Relaxed structures from a DFT study of C on Si's site next to Sb on Si's site in Si (Fd-3m)

They can include metastable forms, forms that only their symmetry keeps from distorting, and reference structures, such as a clean host or a free molecule. Many lattices were held, and may come from another functional. Learned potentials proposed many of the starting structures, and made any amorphous part.

A supercell with the defect (1 C, 1 Sb and 214 Si atoms, charge -1), relaxed in r2SCAN:
216
Lattice="16.3327 0 0 0 0 16.3327 0 -16.3327 0" pbc="T T T"
Si 0.681 -15.656 0.673
Si 6.112 -15.659 0.67
Si 11.562 -15.649 0.67
Si 3.397 -12.953 0.666
Si 8.844 -12.931 0.678
Si 14.289 -12.92 0.668
Si 0.684 -10.204 0.677
Si 6.123 -10.212 0.684
Si 11.57 -10.205 0.677
Si 3.409 -7.494 0.695
Si 8.852 -7.484 0.684
Si 14.299 -7.473 0.67
Si 0.686 -4.762 0.678
Si 6.134 -4.769 0.695
Si 11.592 -4.758 0.664
Si 3.402 -2.046 0.678
Si 8.843 -2.044 0.677
Si 14.295 -2.042 0.673
Si 4.761 -14.297 2.04
Si 10.205 -14.291 2.039
Si 15.652 -14.281 2.024
Si 2.048 -11.559 2.032
Si 7.485 -11.57 2.043
Si 12.93 -11.565 2.038
Si 10.21 -8.845 2.043
Si 15.659 -8.838 2.034
Si 2.044 -6.122 2.045
Si 12.935 -6.121 2.038
Si 4.762 -3.404 2.046
Si 10.197 -3.407 2.027
Si 15.654 -3.403 2.039
Si 2.042 -0.681 2.038
Si 7.478 -0.685 2.035
Si 12.92 -0.681 2.025
Si 4.767 -8.849 2.058
Si 7.489 -6.127 2.056
Si 3.399 -15.655 3.406
Si 8.833 -15.65 3.394
Si 14.28 -15.642 3.379
Si 0.676 -12.91 3.382
Si 6.118 -12.929 3.402
Si 11.565 -12.927 3.399
Si 3.397 -10.193 3.425
Si 8.844 -10.205 3.404
Si 14.289 -10.195 3.393
Si 0.682 -7.484 3.406
Si 6.118 -7.478 3.423
Si 11.568 -7.48 3.401
Si 3.397 -4.758 3.416
Si 8.833 -4.759 3.422
Si 14.291 -4.76 3.404
Si 0.68 -2.041 3.402
Si 6.122 -2.044 3.407
Si 11.543 -2.039 3.377
Si 2.034 -14.266 4.739
Si 12.898 -3.394 4.731
Si 15.639 -0.667 4.737
Si 7.478 -14.29 4.763
Si 12.926 -14.286 4.759
Si 4.761 -11.568 4.769
Si 10.205 -11.566 4.763
Si 15.652 -11.551 4.753
Si 2.046 -8.81 4.802
Si 7.484 -8.845 4.771
Si 12.93 -8.84 4.762
Si 4.754 -6.113 4.791
Si 10.206 -6.121 4.768
Si 15.655 -6.124 4.765
Si 2.034 -3.396 4.779
Si 7.452 -3.407 4.8
Si 4.762 -0.687 4.769
Si 10.19 -0.68 4.751
Si 6.122 -15.655 6.128
Si 0.654 -15.612 6.084
Si 11.543 -15.64 6.113
Si 3.399 -12.933 6.127
Si 8.833 -12.922 6.122
Si 14.28 -12.907 6.114
Si 0.681 -10.2 6.129
Si 6.112 -10.198 6.132
Si 11.562 -10.197 6.122
Si 8.838 -7.476 6.132
Si 14.293 -7.484 6.127
Si 0.673 -4.767 6.134
Si 11.57 -4.76 6.125
Si 3.407 -2.045 6.143
Si 8.841 -2.042 6.128
Si 14.236 -2.011 6.069
Si 3.387 -7.419 6.195
Si 6.064 -4.751 6.194
Si 15.532 -3.425 7.367
Si 2.062 -0.59 7.395
Si 4.762 -14.296 7.492
Si 10.191 -14.279 7.485
Si 15.639 -14.264 7.472
Si 2.042 -11.566 7.487
Si 7.478 -11.563 7.49
Si 12.921 -11.552 7.486
Si 4.759 -8.832 7.498
Si 10.203 -8.841 7.489
Si 15.66 -8.837 7.492
Si 7.473 -6.122 7.499
Si 12.931 -6.125 7.489
Si 10.206 -3.403 7.487
Si 7.481 -0.685 7.49
Si 12.902 -0.664 7.47
Si 2.052 -6.016 7.603
Si 4.67 -3.416 7.605
Si 8.841 -15.655 8.848
Si 14.236 -15.597 8.816
Si 0.68 -12.929 8.846
Si 6.122 -12.935 8.849
Si 11.543 -12.905 8.844
Si 8.843 -10.205 8.849
Si 14.295 -10.2 8.847
Si 0.69 -7.473 8.85
Si 11.572 -7.485 8.848
Si 14.301 -4.769 8.842
Si 11.568 -2.041 8.846
Si 3.407 -15.67 8.85
Si 3.402 -10.205 8.852
Si 6.133 -7.496 8.865
Si 8.844 -4.763 8.852
Si 6.118 -2.046 8.851
Sb 0.747 -2.153 8.957
Si 3.315 -4.668 9.175
Si 2.034 -14.307 10.201
Si 7.452 -14.327 10.212
Si 12.898 -14.259 10.2
Si 4.762 -11.573 10.209
Si 10.198 -11.555 10.212
Si 15.654 -11.566 10.208
Si 7.494 -8.853 10.215
Si 2.053 -8.839 10.216
Si 12.971 -8.808 10.211
Si 4.782 -6.145 10.239
Si 10.213 -6.122 10.209
Si 15.779 -6.015 10.21
Si 7.479 -3.412 10.217
Si 12.948 -3.394 10.2
Si 4.67 -0.799 10.221
Si 10.206 -0.682 10.208
Si 15.533 -0.563 10.23
C 2.487 -3.824 10.629
Si 14.366 -7.415 11.549
Si 1.015 -4.662 11.467
Si 3.315 -2.37 11.474
Si 0.673 -15.662 11.572
Si 6.064 -15.722 11.556
Si 11.57 -15.653 11.566
Si 3.397 -12.944 11.563
Si 8.833 -12.95 11.564
Si 14.291 -12.931 11.565
Si 0.686 -10.205 11.568
Si 6.134 -10.222 11.574
Si 11.592 -10.191 11.563
Si 3.429 -7.509 11.595
Si 8.862 -7.494 11.574
Si 6.144 -4.79 11.595
Si 11.583 -4.757 11.562
Si 8.844 -2.047 11.569
Si 14.301 -2.037 11.574
Si 15.779 -3.405 12.821
Si 2.052 -0.798 12.822
Si 4.754 -14.319 12.918
Si 10.206 -14.295 12.927
Si 15.655 -14.292 12.929
Si 2.044 -11.573 12.927
Si 7.489 -11.583 12.932
Si 12.935 -11.566 12.926
Si 4.78 -8.871 12.944
Si 10.226 -8.847 12.932
Si 15.667 -8.829 12.923
Si 2.076 -6.138 12.943
Si 7.511 -6.138 12.943
Si 12.962 -6.111 12.917
Si 10.213 -3.404 12.928
Si 7.473 -0.694 12.928
Si 12.931 -0.684 12.931
Si 4.782 -3.434 12.95
Si 3.387 -15.723 14.225
Si 14.366 -4.744 14.22
Si 8.838 -15.66 14.281
Si 14.293 -15.655 14.289
Si 6.118 -12.951 14.283
Si 0.682 -12.934 14.289
Si 11.568 -12.929 14.285
Si 3.409 -10.223 14.299
Si 8.852 -10.211 14.289
Si 14.299 -10.197 14.278
Si 0.701 -7.488 14.294
Si 6.135 -7.494 14.3
Si 11.592 -7.477 14.282
Si 3.429 -4.789 14.315
Si 8.862 -4.769 14.299
Si 6.133 -2.06 14.302
Si 0.69 -2.044 14.278
Si 11.572 -2.042 14.29
Si 2.046 -14.329 15.615
Si 12.93 -14.29 15.645
Si 15.659 -11.561 15.643
Si 12.939 -8.844 15.649
Si 15.667 -6.118 15.634
Si 2.053 -3.411 15.645
Si 12.971 -3.405 15.613
Si 4.759 -0.693 15.637
Si 10.203 -0.684 15.647
Si 15.66 -0.687 15.642
Si 7.484 -14.298 15.65
Si 4.767 -11.586 15.654
Si 10.21 -11.57 15.651
Si 2.053 -8.85 15.656
Si 7.493 -8.852 15.657
Si 4.78 -6.139 15.677
Si 10.226 -6.127 15.652
Si 7.494 -3.41 15.658
